Relaxed structures: amorphous Pb43La29Te28 oxide

A learned potential made each cell by melting and quenching, and DFT then relaxed it at 0 K.

A cell of the glass, with its volume free (La12O60Pb18Te12), relaxed in r2SCAN+rVV10:
102
Lattice="12.448 0 0 0 12.448 0 0 0 12.448" pbc="T T T"
Pb 8.304 2.276 0.162
O 0.967 6.133 0.278
O 10.815 7.562 0.832
O 0.224 9.445 0.771
Te 11.315 12.222 0.845
La 2.292 2.082 0.901
O 10.4 1.374 1.026
O 4.311 7.319 1.096
O 3.026 4.238 1.51
Pb 5.188 4.306 1.54
O 0.537 0.209 1.605
La 2.008 7.875 1.551
O 3.07 10.105 1.552
O 7.395 1.231 1.726
Pb 5.064 0.198 1.893
Pb 11.821 5.719 1.858
Te 8.285 6.155 2.236
O 10.612 11.266 2.332
O 5.055 2.385 2.72
O 8.26 4.349 2.757
Pb 4.782 9.178 2.785
O 2.947 0.785 2.893
La 11.008 8.88 3.088
Pb 8.125 11.185 3.114
O 0.354 7.245 3.166
O 9.706 6.687 3.349
O 6.973 6.936 3.305
Pb 1.851 11.345 3.365
La 7.325 2.363 3.75
O 3.116 7.985 3.715
Pb 10.989 0.928 4.105
O 9.125 9.476 4.144
Pb 4.522 6.134 4.234
O 8.666 0.506 4.357
Pb 3.825 2.102 4.567
O 3.97 10.81 4.599
O 5.645 0.593 4.837
O 12.381 9.635 4.901
O 11.989 3.081 4.96
Te 1.137 4.282 4.968
O 6.75 10.412 5.052
O 5.709 3.743 5.167
La 7.83 7.985 5.397
Pb 10.136 4.906 5.538
O 2.684 5.611 5.492
La 1.436 7.79 5.476
O 0.569 12.3 5.451
O 5.308 7.709 5.642
O 0.068 5.662 5.664
Te 5.328 11.392 5.728
O 8.071 2.765 6.123
O 7.636 5.53 6.099
O 10.56 0.639 6.325
O 9.993 7.197 6.327
Te 12.315 10.846 6.463
O 1.649 3.458 6.621
Pb 8.472 0.535 6.821
Te 6.78 4.023 6.756
O 1.554 10.081 6.992
La 12.21 1.971 7.137
Te 4.954 8.133 7.539
O 10.686 3.888 7.62
O 2.908 7.613 7.552
O 12.357 7.98 7.627
O 7.042 8.185 7.719
La 2.917 5.195 7.917
O 5.133 6.264 7.925
Pb 2.674 11.844 8.042
Te 10.6 7.512 8.088
O 9.931 9.25 8.233
O 0.437 12.239 8.188
O 8.192 4.388 8.69
O 9.081 1.684 8.78
Te 9.785 3.352 9.211
Pb 7.923 9.577 9.333
La 1.556 8.521 9.371
O 11.711 2.227 9.462
La 6.961 6.288 9.542
O 4.509 1.378 9.633
O 3.942 4.032 9.635
O 1.619 5.92 9.72
O 5.288 8.342 9.768
O 2.821 10.656 9.83
Pb 1.53 2.155 9.935
Pb 11.489 12.256 9.951
O 8.356 7.748 10.336
Te 5.405 2.883 10.373
O 11.979 7.642 10.671
O 0.113 10.112 10.705
Pb 12.241 5.341 10.92
Pb 5.251 12.106 10.875
O 0.849 0.52 11.273
O 6.524 1.444 11.358
O 5.338 6.256 11.383
O 2.99 8.073 11.406
O 1.415 3.467 11.643
La 3.003 5.264 11.673
Te 4.883 8.085 11.739
Te 11.331 8.93 11.893
O 4.5 3.173 12.035
La 1.999 11.02 11.993
O 3.703 0.339 12.436

A cell of the glass, with its volume free (La12O58Pb18Te11), relaxed in r2SCAN+rVV10:
99
Lattice="12.6388 0 0 0 12.6388 0 0 0 12.6388" pbc="T T T"
O 2.145 6.164 0.101
O 8.276 3.105 0.292
O 8.888 7.785 0.257
O 7.102 5.662 0.435
O 5.383 1.417 0.599
Pb 3.145 1.692 0.619
O 11.757 11.511 0.831
Te 6.398 11.929 0.782
O 8.138 0.04 1.065
Te 0.032 7.261 1.12
Te 11.959 0.86 1.21
O 7.06 10.228 1.352
O 11.754 2.82 1.586
O 4.633 6.937 1.725
O 3.466 3.465 1.838
Te 7.677 4.462 1.758
O 11.383 8.503 1.845
O 9.546 4.698 1.929
La 9.707 10.667 1.965
O 1.771 10.804 2
La 6.691 8.076 2.196
O 12.099 5.784 2.291
O 1.33 7.734 2.4
La 2.754 5.65 2.514
O 10.644 0.533 2.558
Pb 3.718 11.077 2.897
O 7.634 6.06 3.037
Pb 8.58 1.45 3.073
La 9.997 6.757 3.231
O 8.787 8.873 3.18
O 3.037 0.465 3.602
Pb 4.763 2.791 3.591
La 12.264 3.81 3.693
La 0.515 9.73 3.678
O 11.051 10.646 3.926
O 4.364 4.914 4.255
O 1.448 5.028 4.422
O 8.688 12.429 4.472
O 0.582 1.76 4.633
O 5.914 8.205 4.556
O 10.236 2.586 4.724
O 11.545 7.94 4.721
O 3.002 9.97 4.672
Pb 3.683 7.877 4.764
O 10.883 5.158 5.019
O 0.865 11.801 5.031
La 11.304 0.107 5.075
Te 2.096 0.786 5.214
O 3.17 2.532 5.207
Pb 6.67 6.131 5.234
La 9.543 9.404 5.361
Te 9.27 4.035 5.548
O 8.76 7.073 5.602
Pb 2.938 4.591 5.926
O 0.988 8.548 6.135
Te 12.338 7.149 6.224
O 8.027 2.734 6.439
La 8.458 0.434 6.746
O 10.132 11.268 6.651
O 3.877 8.409 6.924
Pb 6.182 9.393 6.909
Pb 2.336 10.162 6.953
O 10.628 1.226 7.172
O 9.708 4.453 7.394
O 11.112 7.906 7.417
O 6.428 7.257 7.515
O 8.443 9.251 7.562
O 6.354 0.994 7.816
La 8.883 6.913 7.959
Pb 11.124 2.769 8.528
Pb 4.518 6.994 8.522
Pb 9.872 10.457 8.699
La 7.523 3.332 8.751
O 5.073 3.581 9.102
O 8.132 12.076 9.13
O 5.317 9.06 9.37
Te 6.163 12.623 9.382
Te 3.542 2.59 9.459
O 2.531 9.611 9.538
O 7.848 5.453 9.623
O 4.191 0.828 9.656
O 9.365 2.245 9.74
O 9.208 8.102 10.19
O 6.843 1.459 10.415
Te 4.075 9.87 10.528
Pb 1.57 7.478 10.919
Pb 7.274 6.975 11.111
La 8.95 0.413 11.256
O 3.38 2.984 11.279
O 3.735 8.336 11.574
O 6.716 11.702 11.594
Te 10.116 8.649 11.774
Pb 6.065 3.041 11.949
O 9.532 10.413 11.969
O 10.88 1.254 12.335
Pb 4.326 6.167 12.344
O 0.704 8.851 12.38
Pb 10.493 3.77 12.604
Pb 1.119 10.978 12.567

A cell of the glass, with its volume free (La12O60Pb18Te12), relaxed in r2SCAN+rVV10:
102
Lattice="12.8379 0 0 0 12.8379 0 0 0 12.8379" pbc="T T T"
O 3.654 1.492 0.204
Pb 11.861 8.452 0.185
O 7.318 11.267 0.284
O 2.431 8.556 0.438
O 10.645 6.159 0.642
Pb 6.239 8.93 0.625
Te 5.822 12.301 0.735
O 9.174 2.35 0.998
O 5.084 3.769 1.034
O 4.746 10.476 1.098
O 1.27 12.766 1.35
O 7.793 5.201 1.409
O 4.617 7.265 1.467
La 10.511 4.051 1.816
Pb 12.397 11.442 1.83
Te 4.142 2.334 1.903
O 2.299 2.879 1.921
Pb 8.967 7.026 1.943
O 1.888 6.554 2.003
Te 3.027 8.044 2.21
Pb 9.268 0.655 2.321
O 11.435 0.689 2.253
O 0.559 9.149 2.504
La 5.734 5.438 2.795
O 12.551 3.76 3.031
La 0.55 1.446 3.226
Te 2.747 11.699 3.333
La 1.937 4.789 3.477
O 4.139 3.708 3.644
O 3.009 0.691 3.659
O 9.914 5.69 3.65
O 9.397 2.575 3.767
Te 12.659 8.203 3.925
O 0.896 11.777 3.878
O 6.966 7.05 3.974
O 3.795 6.785 4.068
O 7.125 4.21 4.548
O 11.57 9.583 4.605
Pb 5.365 8.363 4.84
Pb 11.594 4.485 4.957
O 3.362 11.05 4.985
O 1.288 8.503 5.059
Te 8.161 2.762 5.16
O 12.006 1.495 5.311
O 1.669 2.582 5.331
O 0.794 5.571 5.271
Pb 8.515 6.141 5.368
Pb 3.999 2.522 5.547
O 9.135 3.78 6.345
La 2.553 6.846 6.331
O 11.312 7.127 6.327
La 1.442 10.572 6.388
Te 0.42 1.891 6.601
Pb 10.584 9.299 6.625
O 3.593 4.432 6.66
O 5.02 7.324 6.791
O 1.203 0.215 6.861
Pb 5.567 5.336 7.569
O 2.536 8.821 7.6
O 12.429 9.781 7.567
Pb 5.36 12.424 7.588
Te 11.921 6.037 7.736
O 0.855 6.546 8.122
O 3.524 0.642 8.65
Pb 2.334 4.181 8.682
O 5.49 10.625 8.721
O 1.886 11.133 8.907
O 3.825 5.805 8.996
La 4.509 8.512 9.018
Pb 7.674 2.508 9.061
O 11.285 7.135 9.103
Te 1.805 0.11 9.264
O 6.53 0.5 9.355
La 0.736 8.77 9.412
O 6.204 6.736 9.598
O 11.458 3.712 9.709
O 8.044 8.794 9.687
Te 10.262 9.6 10.198
O 3.404 3.356 10.425
O 8.718 5.87 10.362
O 2.713 8.295 10.509
La 6.969 11.07 10.538
O 6.298 3.32 10.576
La 4.713 1.427 10.845
Te 7.582 7.305 10.752
O 9.347 11.078 10.836
O 9.11 2.63 10.873
Te 10.983 2.426 10.96
Pb 4.757 5.043 11.022
O 11.988 9.918 10.989
O 2.423 0.081 11.051
La 10.922 5.82 11.172
O 5.522 9.234 11.331
O 0.059 7.177 11.519
O 9.944 8.265 11.549
O 5.115 12.083 11.813
Pb 2.167 6.712 12.036
Pb 3.356 10.321 11.978
O 11.317 3.601 12.379
Pb 1.471 1.501 12.639
O 6.493 1.191 12.806
La 7.419 3.285 12.763

A cell of the glass, with its volume free (La12O60Pb18Te12), relaxed in r2SCAN+rVV10:
102
Lattice="12.4781 0 0 0 12.4781 0 0 0 12.4781" pbc="T T T"
O 11.638 10.731 0.099
O 0.69 8.091 0.23
O 7.985 2.295 0.394
Te 9.59 1.213 0.452
O 0.499 1.381 0.529
La 5.238 6.193 0.463
O 4.997 11.62 0.527
O 10.611 2.931 0.619
O 2.698 5.821 0.825
O 3.492 9.34 0.777
La 5.35 2.276 0.858
Pb 8.943 4.462 0.855
O 1.874 11.61 0.89
Pb 1.345 3.871 1.297
Pb 11.102 8.848 1.275
O 3.033 2.426 1.679
O 7.34 7.081 1.812
Pb 7.325 11.642 1.783
O 8.551 9.622 1.865
Pb 0.051 12.181 1.975
La 1.981 7.611 2.252
O 5.712 4.391 2.471
La 3.796 11.16 2.477
O 0.06 6.298 2.71
O 4.511 6.807 2.771
O 5.951 9.354 2.904
O 5.101 0.916 3.046
Te 7.599 8.478 3.01
Te 4.049 5.116 3.549
O 2.598 9.31 3.625
O 2.006 12.429 3.573
O 8.376 0.251 3.738
Pb 3.097 1.873 3.889
O 0.835 3.818 3.866
Pb 7.336 5.038 3.918
Pb 9.9 1.842 3.968
Te 11.947 5.083 4.006
O 7.964 2.971 4.102
O 2.735 6.356 4.488
Pb 6.638 1.232 4.688
La 4.424 8.292 4.832
O 4.321 10.747 4.933
O 5.237 5.206 5.03
Pb 2.065 11.068 5.346
O 12.41 6.038 5.575
O 6.313 9.345 6.121
O 10.789 0.949 6.186
O 10.753 3.745 6.197
O 3.11 0.461 6.407
Te 5.499 11.028 6.549
Pb 2.182 5.769 6.655
Pb 10.178 5.979 6.664
Pb 0.239 2.49 6.801
O 4.035 7.215 6.853
Te 11.223 11.722 6.878
Te 4.22 1.969 7.196
O 0.412 12.264 7.516
Pb 5.714 5.857 7.635
O 4.068 10.305 7.556
Pb 9.609 2.667 7.799
O 11.32 7.318 8.125
O 4.924 0.484 8.211
O 1.505 7.412 8.208
Te 0.205 8.799 8.212
Te 7.661 9.205 8.217
O 6.761 10.861 8.262
O 2.776 2.247 8.396
O 5.476 3.026 8.4
O 10.269 11.667 8.46
O 9.533 4.854 8.57
O 11.637 2.605 8.715
La 2.606 12.015 8.696
O 6.248 8.121 8.778
La 3.807 8.28 9.036
O 1.71 9.825 9.082
O 4.199 5.767 9.185
Pb 6.533 1.221 9.656
O 8.533 6.836 9.861
O 8.408 9.606 9.933
O 11.925 9.062 9.969
Te 8.15 4.999 10.073
La 3.881 3.65 10.186
La 10.949 6.774 10.385
O 1.39 0.014 10.728
O 3.704 10.454 10.659
La 10.111 11.029 10.772
La 11.928 2.945 10.976
O 4.993 1.708 11.072
O 9.683 4.56 11.135
O 10.273 1.064 11.172
O 0.038 5.246 11.169
O 1.881 2.755 11.334
O 4.596 7.916 11.331
Pb 1.817 6.537 11.393
La 1.307 10.081 11.596
Pb 7.803 8.112 11.7
O 7.38 5.542 11.839
O 10.022 8.199 12.008
Te 4.871 9.853 12.023
Te 2.196 0.973 12.192
O 4.799 4.169 12.208
O 8.545 12.018 12.357

A cell of the glass, with its volume free (La12O57Pb17Te11), relaxed in r2SCAN+rVV10:
97
Lattice="12.5089 0 0 0 12.5089 0 0 0 12.5089" pbc="T T T"
Pb 8.365 4.044 0.008
O 5.054 8.78 0.318
O 7.804 1.827 0.693
O 8.29 8.505 0.717
O 10.385 3.451 0.87
Te 0.423 11.783 0.899
O 11.897 0.868 0.962
Pb 5.684 1.623 1.354
O 9.374 6 1.426
O 3.239 6.771 1.465
O 2.229 9.434 1.565
O 0.377 6.269 1.678
Te 1.987 5.239 1.779
O 8.796 11.507 1.775
Te 7.015 10.857 1.851
O 0.608 3.675 1.999
O 11.824 10.766 2.011
La 9.681 1.334 2.088
Te 8.458 7.42 2.216
La 0.323 8.528 2.564
O 6.265 12.401 2.634
La 11.084 4.795 2.718
O 10.038 8.093 2.999
Pb 3.753 8.46 2.953
O 8.744 3.3 3.284
O 7.429 9.874 3.435
Te 0.877 2.045 3.974
O 11.577 2.657 3.972
O 1.947 7.717 3.977
La 9.828 10.588 3.99
O 9.685 0.332 4.137
O 11.817 9.37 4.464
O 9.434 5.455 4.722
O 12.317 5.972 4.82
O 0.388 0.512 4.941
Te 8.159 4.085 4.866
Pb 6.853 8.446 5.38
O 1.363 3.119 5.474
La 10.611 7.51 5.466
Pb 4.069 10.959 5.463
O 8.923 9.074 5.76
La 10.673 1.103 5.988
Pb 0.489 10.579 6.029
O 8.953 2.932 6.104
Pb 11.956 4.35 6.233
La 1.709 7.202 6.235
O 3.132 9.105 6.155
O 10.885 11.324 6.448
O 5.948 10.115 6.506
O 12.198 8.301 6.911
Pb 4.865 1.069 7.424
O 3.789 6.508 7.434
O 3.815 11.658 7.542
O 8.199 5.174 7.662
O 0.967 5.101 7.827
O 6.293 7.332 7.87
O 12.338 1.7 7.978
Pb 10.538 9.667 8.041
La 1.845 2.841 8.103
La 4.31 8.966 8.135
O 9.697 1.208 8.322
Pb 7.295 10.931 8.253
Pb 7.844 2.993 8.423
Te 8.327 6.87 8.495
Te 5.022 5.854 8.703
O 0.07 10.447 8.764
O 2.008 8.286 8.903
O 6.157 0.239 8.98
O 3.664 1.691 9.166
O 10.157 6.481 9.181
Te 11.253 0.653 9.284
Pb 10.727 4.174 9.279
O 3.476 4.73 9.436
O 5.794 10.033 9.648
La 1.412 5.93 10.015
O 4.665 7.151 10.032
Te 1.096 9.554 10.03
O 7.611 6.582 10.199
O 1.479 3.172 10.329
O 8.801 3.646 10.317
O 9.744 11.804 10.33
Pb 4.364 12.011 10.315
O 9.199 9.075 10.516
O 11.187 1.96 10.6
O 12.506 8.144 10.636
Pb 7.617 0.774 11.029
Pb 3.599 3.15 11.011
O 11.902 5.104 10.951
Pb 10.533 7.062 11.346
La 6.616 8.542 11.272
Te 9.545 10.512 11.686
O 7.695 10.965 11.749
O 12.439 11.098 11.748
O 5.509 0.586 11.915
La 12.466 3.111 12.237
Pb 3.084 8.236 12.312
O 2.029 4.838 12.435

A cell of the glass, with its volume free (La12O60Pb18Te12), relaxed in r2SCAN+rVV10:
102
Lattice="12.4605 0 0 0 12.4605 0 0 0 12.4605" pbc="T T T"
O 2.874 3.526 0.116
La 1.057 7.754 0.078
O 10.946 11.771 0.174
O 8.549 0.881 0.31
Pb 7.393 7.531 0.295
O 10.758 7.554 0.327
O 5.857 12.109 0.465
O 2.655 6.123 0.656
O 5.694 6.088 0.745
O 0.836 10.062 0.807
Pb 10.277 5.229 1.226
Te 10.117 0.663 1.3
La 10.914 9.643 1.566
O 5.388 1.936 1.748
Te 2.182 4.413 1.665
O 8.334 6.139 1.719
Pb 3.057 10.266 1.708
La 6.732 4.056 1.808
O 6.332 8.557 1.896
O 2.877 12.419 1.86
Te 6.509 0.439 2.059
O 9.608 11.605 2.327
Pb 0.883 0.629 2.366
O 1.952 2.589 2.547
O 3.83 4.506 2.532
O 0.51 7.885 2.476
Pb 4.749 6.943 2.652
O 8.949 8.921 2.821
Te 7.313 9.771 3.182
O 9.003 4.099 3.267
O 9.552 1.437 3.374
O 5.424 12.123 3.391
O 6.182 5.471 3.667
O 11.859 10.154 3.66
Pb 3.73 2.026 3.812
O 2.199 9.845 3.831
O 6.991 2.408 4.018
Pb 8.24 6.481 4.008
Te 0.647 8.824 4.135
O 6.709 8.502 4.462
O 1.855 0.571 4.625
Te 8.827 2.742 4.603
Pb 9.958 11.917 4.665
Pb 11.557 4.966 4.801
O 7.924 10.929 4.881
Pb 2.412 5.65 5.027
O 3.443 3.766 5.297
O 10.594 3.035 5.392
La 6.397 0.251 5.464
O 8.595 1.216 5.786
O 8.153 4.053 5.864
La 5.724 4.467 5.876
Te 2.258 11.828 5.989
Pb 10.611 8.37 6.138
O 4.135 12.109 6.211
O 0.885 4.639 6.29
O 10.78 5.956 6.626
O 6.624 6.452 6.641
Pb 6.677 8.637 6.741
O 5.841 2.159 6.855
O 3.793 5.83 6.9
Pb 11.73 1.527 7.045
O 8.743 8.151 7.288
O 1.877 0.62 7.353
Pb 2.329 3.263 7.435
La 8.648 5.759 7.618
O 1.767 7.517 7.652
Te 7.483 2.343 8.06
O 0.167 2.953 8.434
O 6.67 4.06 8.41
La 12.178 5.351 8.457
Te 3.227 6.675 8.465
La 4.162 0.652 8.555
O 6.699 0.651 8.647
O 10.075 0.874 8.643
Te 9.974 11.452 8.595
O 11.419 7.689 8.81
La 0.651 9.285 8.774
O 2.886 10.841 8.937
O 2.236 5.232 9.126
O 11.766 11.271 9.203
O 10.012 4.65 9.255
O 7.94 2.423 10.128
O 3.104 1.857 10.173
O 8.997 11.154 10.159
O 5.017 11.845 10.313
Te 3.801 10.19 10.461
Pb 10.153 2.901 10.638
O 2.199 8.872 10.628
Te 10.761 7.563 10.739
Pb 7.322 4.567 10.765
La 7.282 0.11 10.903
Pb 1.243 2.868 10.869
O 12.183 6.305 10.925
O 11.864 9.101 11.003
La 0.473 11.494 11.486
Pb 4.297 5.2 11.618
O 2.932 11.248 11.745
O 5.817 3.523 12.006
O 1.157 1.076 12.233
O 9 4.082 12.282
La 3.742 1.091 12.403
